Relaxed crystal structures

Nb2BSb (P63/mmc), relaxed in r2SCAN:
{"group": "P6_3/mmc", "cell": {"a": 3.436, "c": 12.911}, "sites": [["Nb", "4f", "1/3", "2/3", 0.0904], ["Sb", "2d", "1/3", "2/3", 0.75], ["B", "2a", 0, 0, 0]]}
